Relaxed point defects in Si2ON2 (Cmc21)

Each is one defect in a periodic cell, named by the atoms that it adds and removes. Nearby atoms may have rearranged, and its site needn't be the most stable one. Unless it was free, the lattice is the bulk crystal's, which may come from another functional.

Ge in place of one Si atom (GeN32O16Si31, charge +2), loosely relaxed in r2SCAN:
80
Lattice="8.8851 -5.5014 0 -8.8851 -5.5014 0 0 -5.5014 -9.7122" pbc="T T T"
Si 7.206 -10.122 -9.711
Si 2.935 -7.368 -9.704
O 4.416 -12.456 -9.597
Si 1.495 -10.065 -9.626
O -0.056 -9.713 -9.613
O -4.417 -12.497 -9.499
O -0.161 -15.096 -9.312
N -2.618 -14.406 -8.972
N -1.909 -11.65 -8.976
N 6.909 -11.644 -8.978
N -2.569 -8.894 -8.964
N 1.919 -11.6 -8.942
N 2.441 -8.82 -8.907
N -6.748 -11.477 -8.83
N -6.044 -10.017 -8.835
Si 1.602 -11.908 -7.281
Si -1.536 -11.815 -7.298
Si -2.831 -9.069 -7.267
Si 5.992 -9.038 -7.28
Si -1.599 -6.294 -7.306
Si -5.93 -9.316 -7.191
Si 2.859 -9.092 -7.239
O -0.019 -6.682 -7.175
Si 1.544 -6.347 -7.179
O 0.025 -12.218 -7.073
O 4.428 -9.395 -7.017
O -4.36 -9.47 -6.867
N -1.836 -10.283 -6.558
N -6.372 -7.72 -6.618
N -2.52 -13.021 -6.548
N 1.97 -10.387 -6.534
N 6.955 -10.279 -6.548
N 2.463 -7.597 -6.487
N -2.499 -7.538 -6.546
N 1.922 -4.894 -6.387
Si -1.517 -10.156 -4.871
Si 1.602 -10.227 -4.863
Si -6.014 -7.529 -4.905
Si -2.873 -7.419 -4.876
Si 6 -7.372 -4.872
Si -1.619 -4.639 -4.86
Si 2.88 -7.439 -4.836
Si 1.51 -4.71 -4.758
O 0.052 -9.857 -4.578
O -4.462 -7.182 -4.633
O 4.426 -7.025 -4.594
O -0.046 -4.351 -4.527
N 1.929 -11.789 -4.173
N -1.932 -11.656 -4.118
N 2.554 -8.975 -4.133
N -2.441 -8.91 -4.12
N 6.334 -8.896 -4.125
N 1.88 -6.247 -4.063
N -2.003 -6.148 -4.114
N -6.403 -9.001 -4.028
Si -2.8 -9.056 -2.455
Si 2.878 -9.116 -2.47
Si -7.348 -6.451 -2.516
Si 1.461 -6.432 -2.452
Si -2.907 -3.532 -2.452
Si -1.662 -6.27 -2.443
Si 7.316 -6.32 -2.45
Si 2.963 -3.63 -2.388
O -4.364 -9.429 -2.17
O 8.869 -6.742 -2.185
O 4.42 -9.367 -2.142
O -0.082 -6.533 -2.129
N 1.87 -10.378 -1.883
N -1.878 -10.293 -1.689
N -2.503 -7.549 -1.683
N 6.356 -7.53 -1.698
N -2.026 -4.78 -1.687
N 2.371 -7.661 -1.639
N -6.42 -7.637 -1.635
N 2.227 -5.054 -1.493
Si 2.98 -6.597 -0.449
Ge 1.387 -10.03 -0.205
Si -2.854 -7.378 -0.012
Si -1.641 -4.627 -0.029
Si -2.878 -1.884 -0.031

Ge in place of one Si atom (GeN32O16Si31, charge -2), loosely relaxed in r2SCAN:
80
Lattice="8.8851 -5.5014 0 -8.8851 -5.5014 0 0 -5.5014 -9.7122" pbc="T T T"
Si -2.867 -12.935 -9.693
Si -1.587 -10.157 -9.709
O 4.389 -12.669 -9.514
O -4.454 -12.62 -9.474
Si 7.562 -10.181 -9.548
O 0 -9.854 -9.51
N 2.384 -14.428 -8.971
N 1.928 -11.686 -9.001
N 6.883 -11.708 -8.992
N -2.503 -8.926 -8.972
N 2.494 -8.94 -9.011
N 1.839 -6.241 -8.998
N -2.403 -14.401 -8.938
N -1.966 -11.66 -8.949
O -0.371 -4.814 -8.088
Si -1.377 -6.148 -7.361
Si -1.584 -11.794 -7.28
Si 1.58 -11.828 -7.322
Si -6.041 -9.102 -7.341
Si 2.875 -9.053 -7.341
Si 6.042 -9.062 -7.274
Si -2.851 -8.997 -7.287
Si 1.506 -6.334 -7.321
O -0.002 -12.1 -7.058
O -4.442 -9.344 -7.109
O 4.448 -9.337 -7.137
O 0.033 -6.854 -6.821
N 2.481 -13.086 -6.57
N 1.98 -10.319 -6.579
N 2.535 -7.552 -6.583
N -2.438 -7.511 -6.556
N -2.472 -13.045 -6.506
N -6.889 -10.359 -6.536
N -1.965 -10.288 -6.522
N 6.752 -10.351 -6.416
Si 1.611 -10.185 -4.903
Si -1.552 -10.14 -4.857
Si -5.992 -7.455 -4.913
Si -2.824 -7.394 -4.902
Si 2.89 -7.42 -4.915
Si 1.579 -4.694 -4.894
Si 6.042 -7.386 -4.837
Si -1.603 -4.665 -4.838
O 0.038 -9.86 -4.654
O -4.424 -7.135 -4.656
O -0.001 -4.367 -4.662
O 4.458 -7.075 -4.623
N 1.957 -11.719 -4.183
N 2.55 -8.941 -4.17
N -1.942 -11.635 -4.076
N -6.372 -8.956 -4.132
N -2.435 -8.891 -4.083
N 6.432 -8.883 -4.071
N -1.965 -6.157 -4.061
N 1.947 -6.202 -4.129
Si 2.877 -9.099 -2.48
Si -7.28 -6.345 -2.501
Si 1.574 -6.338 -2.462
Si 2.914 -3.59 -2.461
Si -2.799 -9.083 -2.397
Si -1.588 -6.312 -2.41
Si 7.339 -6.283 -2.392
Si -2.852 -3.537 -2.42
O 0.029 -12.188 -2.233
O -4.396 -9.42 -2.222
O 4.461 -9.357 -2.209
O -0.004 -6.617 -2.185
N 1.986 -10.356 -1.82
N -6.359 -7.584 -1.723
N -2.492 -7.552 -1.652
N 2.461 -7.598 -1.714
N 6.393 -7.538 -1.673
N -1.953 -4.798 -1.666
N 1.97 -4.829 -1.712
N -1.858 -10.285 -1.618
Ge 1.142 -10.123 -0.096
Si 2.813 -7.471 -0.032
Si 1.576 -4.674 -0.041
Si -2.901 -1.912 -0.004
Si 2.838 -1.897 -0.031

Ge in place of one Si atom (GeN32O16Si31, charge -4), loosely relaxed in r2SCAN:
80
Lattice="8.8851 -5.5014 0 -8.8851 -5.5014 0 0 -5.5014 -9.7122" pbc="T T T"
Si -2.789 -13.054 -9.684
Si -1.593 -10.218 -9.705
Si -2.876 -7.461 -9.71
Si 2.865 -7.345 -9.694
O -4.369 -12.73 -9.499
O 4.446 -12.606 -9.489
Si 7.739 -10.321 -9.467
O -0.014 -9.863 -9.519
N 2.413 -14.351 -9
N -6.981 -11.741 -9.008
N 1.973 -11.623 -8.998
N -2.54 -9.003 -8.968
N 2.522 -8.931 -9.011
N -1.919 -6.325 -8.958
N -2.327 -14.517 -8.904
N -1.924 -11.734 -8.949
O -0.259 -5.025 -7.941
Si 1.347 -6.172 -7.459
Si -6.076 -9.068 -7.388
Si -1.557 -11.857 -7.28
Si 1.621 -11.778 -7.323
Si -2.894 -9.07 -7.28
Si 6.042 -9.138 -7.278
Si 2.856 -8.96 -7.329
Si -1.379 -6.265 -7.299
O 0.036 -12.087 -7.06
O -4.479 -9.373 -7.082
O 4.437 -9.305 -7.117
O 0.029 -6.966 -6.736
N 2.508 -13.029 -6.555
N 1.978 -10.265 -6.566
N 2.515 -7.462 -6.606
N -2.415 -13.128 -6.505
N -1.992 -10.36 -6.527
N -6.937 -10.274 -6.538
N -2.471 -7.591 -6.542
N 6.701 -10.441 -6.4
Si 2.884 -7.348 -4.973
Si -1.566 -10.195 -4.862
Si 1.609 -10.125 -4.888
Si -2.851 -7.457 -4.891
Si -6.021 -7.388 -4.887
Si 6.045 -7.445 -4.853
Si 1.563 -4.635 -4.909
Si -1.629 -4.726 -4.835
O 0.013 -9.856 -4.675
O 4.479 -7.068 -4.666
O -0.04 -4.38 -4.657
O -4.432 -7.138 -4.625
N 2.533 -8.852 -4.188
N -1.911 -11.715 -4.104
N 1.981 -11.63 -4.121
N -2.474 -8.959 -4.094
N 6.381 -8.952 -4.07
N -6.434 -8.877 -4.116
N -1.967 -6.226 -4.058
N 2.006 -6.113 -4.14
Si 2.85 -9.01 -2.498
Si 1.65 -6.245 -2.478
Si 2.89 -3.477 -2.45
Si -2.805 -9.153 -2.396
Si -1.548 -6.367 -2.414
Si 7.323 -6.345 -2.402
Si -7.316 -6.224 -2.402
Si -2.896 -3.615 -2.414
O 0.058 -6.518 -2.276
O 0.017 -12.229 -2.244
O -4.425 -9.354 -2.236
O 4.408 -9.449 -2.223
N 1.754 -10.13 -1.871
N 2.656 -7.44 -1.771
N 6.39 -7.623 -1.677
N -6.315 -7.465 -1.709
N -1.989 -4.872 -1.658
N 1.96 -4.731 -1.708
N -1.94 -10.39 -1.65
N -2.399 -7.638 -1.65
Ge 0.693 -9.101 -0.552
Si 2.86 -7.414 -0.029
Si 1.589 -4.625 -0.032

Ge in place of one Si atom (GeN32O16Si31, charge -3, atomic moments summing to 0.5 μB), loosely relaxed in r2SCAN:
80
Lattice="8.8851 -5.5014 0 -8.8851 -5.5014 0 0 -5.5014 -9.7122" pbc="T T T"
Si -2.871 -13.004 -9.693
Si -1.632 -10.198 -9.699
O 4.44 -12.492 -9.593
O -4.458 -12.658 -9.485
Si 7.619 -10.284 -9.545
O -0.045 -9.876 -9.498
N -2.405 -14.477 -8.952
N 2.669 -14.409 -8.967
N 6.916 -11.787 -8.954
N 1.946 -11.662 -9
N -7.055 -11.646 -9.021
N -2.577 -8.975 -8.964
N 2.432 -8.888 -9.011
N -1.971 -11.715 -8.949
O -0.397 -4.835 -7.998
Si 1.473 -6.246 -7.357
Si -1.561 -11.843 -7.286
Si 1.604 -11.812 -7.323
Si -5.958 -9.069 -7.328
Si 6.029 -9.109 -7.294
Si -2.834 -9.032 -7.257
Si 2.845 -9 -7.349
Si -1.367 -6.175 -7.334
O 4.419 -9.309 -7.163
O 0.026 -12.134 -7.068
O -4.397 -9.367 -6.922
O 0.053 -6.854 -6.773
N 2.527 -13.045 -6.563
N 1.958 -10.282 -6.585
N 2.527 -7.49 -6.605
N -2.449 -13.097 -6.515
N -6.886 -10.297 -6.54
N -1.927 -10.331 -6.535
N -2.401 -7.552 -6.536
N 6.675 -10.41 -6.397
Si -1.556 -10.177 -4.859
Si 1.605 -10.156 -4.905
Si -5.987 -7.423 -4.902
Si -2.82 -7.429 -4.894
Si 2.876 -7.379 -4.939
Si 6.035 -7.424 -4.854
Si 1.564 -4.657 -4.905
Si -1.629 -4.697 -4.84
O 4.457 -7.076 -4.654
O -0.029 -4.369 -4.691
O 0.027 -9.87 -4.641
O -4.412 -7.14 -4.634
N 1.977 -11.678 -4.184
N 2.526 -8.893 -4.183
N -1.951 -11.678 -4.098
N -6.415 -8.911 -4.121
N -2.455 -8.934 -4.091
N 6.402 -8.919 -4.071
N -1.955 -6.194 -4.053
N 1.955 -6.158 -4.126
Si 2.849 -9.064 -2.487
Si -7.311 -6.308 -2.504
Si 1.582 -6.309 -2.456
Si 2.876 -3.545 -2.451
Si -2.826 -9.127 -2.404
Si -1.589 -6.35 -2.402
Si 7.323 -6.321 -2.407
Si -2.876 -3.575 -2.418
O 0.012 -12.239 -2.323
O -4.438 -9.394 -2.232
O 4.429 -9.38 -2.225
O 0.004 -6.611 -2.19
N 1.898 -10.295 -1.865
N -2.485 -7.6 -1.655
N 2.496 -7.552 -1.717
N 6.412 -7.595 -1.67
N -6.373 -7.532 -1.72
N -1.992 -4.844 -1.658
N 1.933 -4.788 -1.705
N -1.925 -10.347 -1.642
Ge 1.048 -9.924 -0.158
Si 2.883 -7.433 -0.024
Si 1.546 -4.653 -0.031
Si -2.892 -1.93 -0.002
Si 2.804 -1.833 -0.022

Ge in place of one Si atom (GeN64O32Si63), relaxed in r2SCAN:
160
Lattice="-8.8851 0 9.7122 8.8851 0 9.7122 -8.8851 11.0029 0" pbc="T T T"
Si -2.898 3.588 -0.001
N -6.355 7.538 0.75
Si -2.898 1.928 2.434
Si -1.572 4.675 2.428
Si -6.006 7.416 2.431
Si -7.319 10.158 2.452
O -4.435 7.097 2.685
O -8.895 9.868 2.72
N -1.96 0.691 3.183
N 1.956 0.68 3.176
N -2.504 3.437 3.181
N -6.938 6.18 3.182
N -6.388 8.919 3.193
Si -6.009 3.584 4.842
Si -1.574 0.835 4.852
Si 1.575 0.828 4.85
Si -2.867 3.586 4.856
Si -7.309 6.327 4.856
Si -1.567 6.334 4.856
Si -11.754 9.084 4.857
Si -6.012 9.074 4.862
O 0.002 1.153 5.089
O -4.439 3.915 5.098
O -8.88 6.656 5.103
O -4.441 9.404 5.106
N -6.368 2.069 5.582
N -2.491 2.079 5.612
N 2.501 2.068 5.609
N -6.942 4.814 5.609
N -1.941 4.826 5.611
N -6.381 7.564 5.614
N -2.494 7.574 5.612
N -10.831 10.328 5.61
N -6.942 10.319 5.608
Si -6 1.934 7.252
Si -2.86 1.928 7.285
Si 2.868 1.921 7.282
Si -7.313 4.67 7.284
Si -1.569 4.68 7.283
Si 1.572 4.674 7.281
Si -11.752 7.428 7.285
Si -6.013 7.421 7.286
Si -2.868 7.426 7.286
Si -10.457 10.179 7.283
Si -7.313 10.173 7.281
Si -1.577 10.179 7.289
O -4.435 1.606 7.523
O 4.44 1.599 7.525
O -8.885 4.347 7.53
O 0.001 4.352 7.527
O -4.44 7.098 7.53
O -8.885 9.848 7.526
N -6.953 0.683 7.933
N -1.941 0.685 8.042
N 1.941 0.68 8.036
N -6.38 3.43 8.038
N -2.488 3.436 8.04
N 2.493 3.43 8.036
N -10.825 6.188 8.04
N -6.943 6.182 8.038
N -1.937 6.189 8.04
N 1.947 6.181 8.035
N -11.382 8.938 8.041
N -6.384 8.933 8.036
N -2.502 8.936 8.041
Ge -7.322 0.847 9.706
Si -1.576 0.833 9.716
Si 1.57 0.827 9.709
Si 7.261 0.851 9.726
Si -5.981 3.609 9.707
Si -2.854 3.593 9.713
Si 2.858 3.58 9.709
Si -10.461 6.328 9.715
Si -7.316 6.33 9.711
Si -1.563 6.337 9.713
Si 1.576 6.323 9.708
Si -14.9 9.05 9.708
Si -11.758 9.084 9.713
Si -6.013 9.081 9.709
Si -2.867 9.082 9.715
O 4.421 3.94 9.949
O -4.416 3.967 9.94
O -13.333 9.414 9.947
O -0.002 1.152 9.959
O -8.988 1.304 10.044
O -8.888 6.653 9.96
O 0.009 6.671 9.953
O -4.44 9.407 9.958
N -6.291 2.117 10.5
N -2.503 2.077 10.472
N 2.499 2.067 10.462
N 6.293 2.067 10.464
N -10.838 4.817 10.468
N -6.937 4.824 10.466
N -1.921 4.826 10.469
N 1.919 4.81 10.461
N -11.387 7.573 10.467
N -6.383 7.569 10.458
N -2.493 7.573 10.469
N -15.862 10.234 10.49
N -10.836 10.326 10.469
N -6.943 10.319 10.461
N -1.942 10.325 10.469
Si 2.858 1.923 12.138
Si -7.31 4.672 12.139
Si -1.567 4.682 12.145
Si 1.568 4.674 12.137
Si -11.751 7.428 12.143
Si -6.012 7.42 12.13
Si -2.867 7.428 12.141
Si -10.454 10.176 12.141
Si -7.314 10.17 12.133
Si -1.578 10.185 12.146
Si -5.983 1.933 12.17
Si -2.855 1.929 12.152
O -4.419 1.6 12.441
O 4.422 1.597 12.415
O -8.884 4.348 12.381
O 0 4.35 12.396
O -4.44 7.096 12.378
O -8.884 9.837 12.376
N -1.923 0.687 12.897
N 1.93 0.681 12.884
N -6.38 3.441 12.906
N -2.493 3.442 12.899
N 2.499 3.438 12.885
N -10.821 6.189 12.894
N -6.941 6.185 12.891
N -1.938 6.191 12.898
N -11.383 8.939 12.899
N -6.379 8.931 12.881
N -2.504 8.939 12.895
Si -1.565 0.832 14.573
Si 1.574 0.825 14.56
Si -6.012 3.582 14.576
Si -2.867 3.585 14.572
Si -7.31 6.328 14.564
Si -1.568 6.334 14.572
Si -11.753 9.085 14.572
Si -6.01 9.073 14.552
O 0.006 1.158 14.821
O -4.439 3.906 14.823
O -8.88 6.658 14.812
O -4.442 9.405 14.81
N -2.493 2.074 15.325
N -6.943 4.82 15.323
N -1.941 4.825 15.327
N -6.378 7.566 15.314
N -2.494 7.576 15.325
N -10.828 10.326 15.326
N -6.954 10.302 15.292
Si -2.872 1.927 16.996
Si -1.573 4.675 17.001
Si -6.011 7.419 16.988
Si -7.319 10.154 16.962
O -4.439 7.099 17.237
O -8.89 9.844 17.239
N -6.391 8.927 17.743
N -1.952 0.684 17.757
N -2.507 3.438 17.753

Ge in place of one Si atom (GeN64O32Si63, charge -1, atomic moments summing to 0.7 μB), relaxed in r2SCAN:
160
Lattice="-8.8851 0 9.7122 8.8851 0 9.7122 -8.8851 11.0029 0" pbc="T T T"
N -6.378 7.543 0.753
O -0.299 1.309 0.903
Si -1.591 4.671 2.448
Si -6.036 7.426 2.432
Si -7.356 10.17 2.422
Si -2.954 1.935 2.472
O -4.462 7.108 2.711
O -8.927 9.865 2.754
N -2.032 0.682 3.222
N 1.951 0.66 3.193
N -2.526 3.443 3.205
N -6.963 6.181 3.187
N -6.422 8.924 3.194
Si -6.021 3.574 4.843
Si -1.591 0.835 4.868
Si 1.564 0.808 4.853
Si -2.878 3.596 4.879
Si -7.325 6.316 4.865
Si -1.581 6.344 4.874
Si -11.771 9.086 4.88
Si -6.035 9.068 4.859
Si -2.882 9.101 4.897
O -0.01 1.135 5.094
O -4.453 3.924 5.104
O -8.895 6.649 5.122
O -4.463 9.402 5.12
N 2.491 2.043 5.625
N -6.351 2.052 5.564
N -2.467 2.101 5.636
N -6.962 4.8 5.611
N -1.958 4.841 5.635
N -6.39 7.552 5.617
N -2.497 7.588 5.638
N -10.858 10.335 5.641
N -6.964 10.302 5.623
Si -5.972 1.898 7.243
Si 2.868 1.899 7.295
Si -2.827 1.952 7.305
Si -7.324 4.64 7.288
Si -1.572 4.695 7.304
Si 1.568 4.655 7.286
Si -11.764 7.428 7.311
Si -6.028 7.406 7.292
Si -2.873 7.443 7.31
Si -10.478 10.18 7.31
Si -7.334 10.16 7.292
Si -1.557 10.204 7.348
O 4.443 1.577 7.549
O -4.392 1.675 7.517
O -8.904 4.339 7.542
O -0.005 4.355 7.533
O -4.448 7.11 7.545
O -8.906 9.839 7.545
N -6.771 0.589 7.887
N -6.397 3.398 8.028
N 2.478 3.407 8.045
N -6.955 6.16 8.04
N 1.942 6.156 8.043
N -6.416 8.913 8.044
N -1.933 0.692 8.067
N 1.931 0.664 8.052
N -2.459 3.448 8.074
N -10.837 6.191 8.069
N -1.95 6.199 8.064
N -11.408 8.941 8.066
N -2.503 8.951 8.072
Ge -7.592 0.915 9.64
Si -1.585 0.834 9.744
Si 1.564 0.816 9.725
Si -6.012 3.549 9.71
Si -2.872 3.592 9.734
Si 2.826 3.583 9.72
Si 5.926 3.604 9.744
Si -10.482 6.33 9.745
Si -7.333 6.299 9.714
Si -1.583 6.34 9.739
Si 1.557 6.326 9.713
Si -14.954 9.087 9.714
Si -11.796 9.09 9.738
Si -6.049 9.057 9.716
Si -2.903 9.076 9.74
Si 7.219 0.876 9.859
O -4.442 3.942 9.932
O -0.007 1.148 9.986
O 4.37 4.025 9.952
O -8.904 6.637 9.979
O -0.011 6.681 9.962
O -13.369 9.411 9.962
O -4.481 9.379 9.96
N -6.336 2.075 10.487
N -2.505 2.082 10.5
N 2.501 2.059 10.474
N 6.124 2.068 10.484
N -10.867 4.818 10.493
N -6.956 4.795 10.464
N -1.948 4.83 10.499
N 1.864 4.801 10.466
N -6.409 7.544 10.462
N -11.406 7.581 10.496
N -2.519 7.568 10.493
N -15.921 10.26 10.474
N -10.862 10.331 10.496
N -6.97 10.302 10.47
N -2.022 10.315 10.512
Si -6.019 1.902 12.138
Si -7.326 4.641 12.138
Si 1.534 4.678 12.146
Si -6.031 7.395 12.131
Si -7.337 10.155 12.145
Si -2.88 1.925 12.175
Si 2.823 1.921 12.16
Si -1.597 4.679 12.174
Si -11.776 7.434 12.173
Si -2.888 7.427 12.167
Si -10.476 10.178 12.167
Si -1.605 10.193 12.172
O -4.442 1.592 12.441
O -0.03 4.349 12.428
O -8.904 4.352 12.4
O -4.459 7.076 12.389
O -8.908 9.818 12.389
O 4.374 1.606 12.505
N -1.939 0.689 12.931
N 1.887 0.674 12.884
N -6.4 3.413 12.912
N -2.515 3.436 12.933
N 2.467 3.443 12.887
N -10.841 6.19 12.915
N -6.954 6.158 12.891
N -1.963 6.189 12.927
N -11.403 8.946 12.932
N -6.392 8.909 12.874
N -2.524 8.933 12.923
Si -6.028 9.042 14.548
Si -1.571 0.837 14.609
Si 1.569 0.805 14.574
Si -6.028 3.553 14.577
Si -2.883 3.578 14.609
Si -7.319 6.303 14.565
Si -1.586 6.335 14.599
O 0.003 1.157 14.847
O -4.459 3.887 14.846
O -8.888 6.65 14.821
O -4.464 9.389 14.825
N -6.957 4.795 15.326
N -6.376 7.53 15.313
N -6.994 10.255 15.256
N -2.488 2.078 15.374
N -1.968 4.83 15.358
N -2.499 7.582 15.354
N -10.852 10.345 15.382
Si -1.592 4.676 17.033
Si -6.018 7.395 16.996
Si -7.286 10.142 16.952
Si -2.863 1.923 17.053
O -4.445 7.072 17.247
O -8.871 9.859 17.24
N -6.407 8.884 17.743
N -1.91 0.714 17.845
N -2.537 3.45 17.791
